Relaxed surfaces of BiCa4O6 (R3)

Miller indices refer to the conventional cell with roughly a = 9.7 Å, c = 11.8 Å. A slab's termination, or an adsorbate's site, needn't be the most stable one. Unless it was free, the lattice is the bulk crystal's, which may come from another functional.

A (10-11) slab (4 Bi, 16 Ca and 24 O atoms), relaxed in r2SCAN+rVV10 with the first 16 atoms held:
44
Lattice="6.8463 0 0 -0.139 6.8449 0 0 0 27.9121" pbc="T T F"
Bi 6.46 6.592 11.539
O 6.101 4.526 11.771
O 1.63 6.272 11.998
Ca 4.816 2.55 12.108
O 2.647 3.364 12.534
Ca 3.69 5.805 13.18
Ca 1.416 1.445 13.273
O 6.238 0.164 13.559
O 4.887 4.149 14.419
Ca 0.16 4.821 14.353
O 3.31 0.68 14.527
Bi 3.01 3.072 14.933
O 0.613 2.66 15.176
Ca 5.728 1.304 15.632
O 2.435 4.937 16
O 6.603 6.097 16.322
Bi 3.403 2.893 7.886
Ca 0.643 4.726 7.927
O 5.516 3.777 7.999
O 4.078 0.941 8.105
O 1.327 2.537 8.697
Ca 6.052 1.735 9.011
O 2.482 5.192 9.062
O 6.71 6.353 9.447
Ca 4.631 5.105 9.597
Ca 2.527 0.504 9.778
O 3.868 2.886 10.034
Ca 1.56 3.819 10.719
O 4.534 0.097 11.244
O 0.142 1.807 11.32
Ca 2.335 0.255 16.612
Ca 4.646 4.834 16.597
O 4.018 2.552 16.742
Ca 0.976 3.728 17.418
O -0.019 1.741 17.9
O 4.172 6.742 17.862
Bi 6.267 6.52 18.539
Ca 4.529 2.244 18.828
O 5.621 4.408 18.759
O 1.553 6.652 19.103
O 2.454 3.375 19.304
Ca 3.347 5.413 19.555
Ca 0.999 1.838 19.962
O 5.741 0.727 20.266

A (01-12) slab (6 Bi, 24 Ca and 36 O atoms), relaxed in r2SCAN+rVV10 with the first 27 atoms held:
66
Lattice="6.8463 0 0 0 9.7799 0 0 0 29.5601" pbc="T T F"
Ca 1.187 8.353 11.567
O 3.171 3.466 12.016
O 6.603 1.19 12.3
O 2.508 6.778 12.471
O 5.962 8.141 12.739
Ca 2.313 1.63 13.218
Ca 5.589 3.138 13.242
O 4.262 0.449 13.905
O 0.474 4.426 13.866
Bi 6.321 0 14.019
Bi 2.871 4.89 13.981
O 1.491 9.231 14.123
O 4.748 6.019 14.367
Ca 3.551 8.069 14.64
Ca 0.021 6.545 14.79
O 3.91 3.174 14.942
O 6.745 1.665 15.215
O 5.96 8.665 15.753
O 2.296 5.477 16.048
Ca 1.138 0 16.446
Ca 4.538 1.605 16.387
Ca 1.048 3.463 16.356
Ca 4.51 4.89 16.371
O 3.032 8.356 16.806
O 6.464 6.08 17.089
O 2.369 1.888 17.26
O 5.823 3.251 17.529
O 0.356 6.414 7.735
O 5.872 3.226 8.343
Ca 2.457 6.451 8.793
Ca 5.924 7.969 8.794
Bi 6.53 4.965 9.036
Bi 2.689 0.363 9.171
O 4.538 5.729 9.327
O 1.718 4.358 9.46
O 3.632 8.32 9.525
O 0.563 9.403 9.486
O 4.624 1.238 9.8
Ca 3.911 3.442 9.894
Ca 6.718 1.818 10
O 0.106 6.594 10.482
O 6.01 4.019 11.08
O 2.444 0.512 11.273
Ca 4.584 9.694 11.533
Ca 1.234 4.867 11.645
Ca 4.885 6.228 11.7
Ca 2.03 6.584 17.895
Ca 5.335 7.962 17.894
O 0.197 9.346 18.511
O 4.066 5.315 18.613
Bi 6.14 4.908 18.896
O 1.331 4.588 18.996
Ca 3.22 3.249 19.127
Bi 2.591 9.745 19.064
Ca 6.475 1.528 19.623
O 2.81 7.756 19.781
O 4.299 1.153 19.968
O 6.085 6.619 20.115
O 5.901 3.642 20.512
O 1.457 0.604 20.926
Ca 3.698 6.01 20.936
Ca 0.868 7.994 20.981
O 2.867 3.652 21.318
Ca 0.937 4.611 21.517
Ca 3.218 1.643 21.806
O 1.841 6.451 22.097

A (11-20) slab (6 Bi, 24 Ca and 36 O atoms), relaxed in r2SCAN+rVV10 with the first 29 atoms held:
66
Lattice="6.8463 0 0 -0.278 9.5793 0 0 0 29.7499" pbc="T T F"
O 2.925 3.285 12.177
O 0.454 1.24 12.4
Ca 0.438 5.605 12.409
Ca 2.591 8.823 12.434
Ca 5.094 2.412 12.46
O 5.165 5.181 12.935
O 0.034 7.904 12.875
O 2.713 6.862 13.478
O 4.54 9.509 13.616
Bi 0.03 0.044 14.065
Ca 1.694 2.471 14.065
Bi 3.288 4.795 14.065
Ca 4.927 7.186 14.065
O 0.891 4.68 14.528
O 2.047 0.148 14.614
O 6.516 1.778 15.18
O 3.587 2.831 15.489
Ca 1.465 7.171 15.492
O 6.24 8.343 15.703
Ca 4.106 0.665 15.775
Ca 6.006 4.057 15.816
O 4.327 5.756 15.781
O 2.786 8.075 17.066
Ca 0.577 0.815 17.299
Ca 2.73 4.033 17.324
O 0.315 6.03 17.29
Ca 4.955 7.201 17.35
O 5.304 0.391 17.825
O 0.173 3.114 17.765
O 0.922 5.854 7.7
Ca 0.903 0.855 8.007
Ca 2.537 4.117 7.954
O 0.366 2.982 8.273
O 2.961 1.918 8.444
O 5.773 0.249 8.669
O 4.634 4.638 8.694
Bi 6.677 4.845 9.131
Bi 3.424 9.366 9.075
Ca 5.077 2.367 9.177
Ca 1.583 7.133 9.509
O 1.196 9.385 9.944
O 1.864 4.854 10.062
O 6.391 6.528 10.366
O 3.561 7.664 10.583
Ca 1.658 2.363 10.673
O 4.218 0.881 10.826
O 6.227 3.581 10.818
Ca 4.07 5.429 10.907
Ca 5.955 8.857 10.858
O 2.912 2.137 18.453
O 4.758 4.628 18.489
Ca 1.643 7.165 18.834
Ca 5.155 2.343 18.978
Bi -0.057 4.807 18.99
Bi 3.126 9.576 19.039
O 0.777 9.248 19.221
O 2.016 4.908 19.375
O 3.848 7.515 19.673
O 6.445 6.463 20.146
Ca 5.812 8.633 20.274
Ca 1.969 2.827 20.402
Ca 4.034 5.469 20.471
O 6.572 3.416 20.606
O 4.881 0.864 20.805
O 3.532 3.651 21.672
Ca 5.211 2.527 22.103
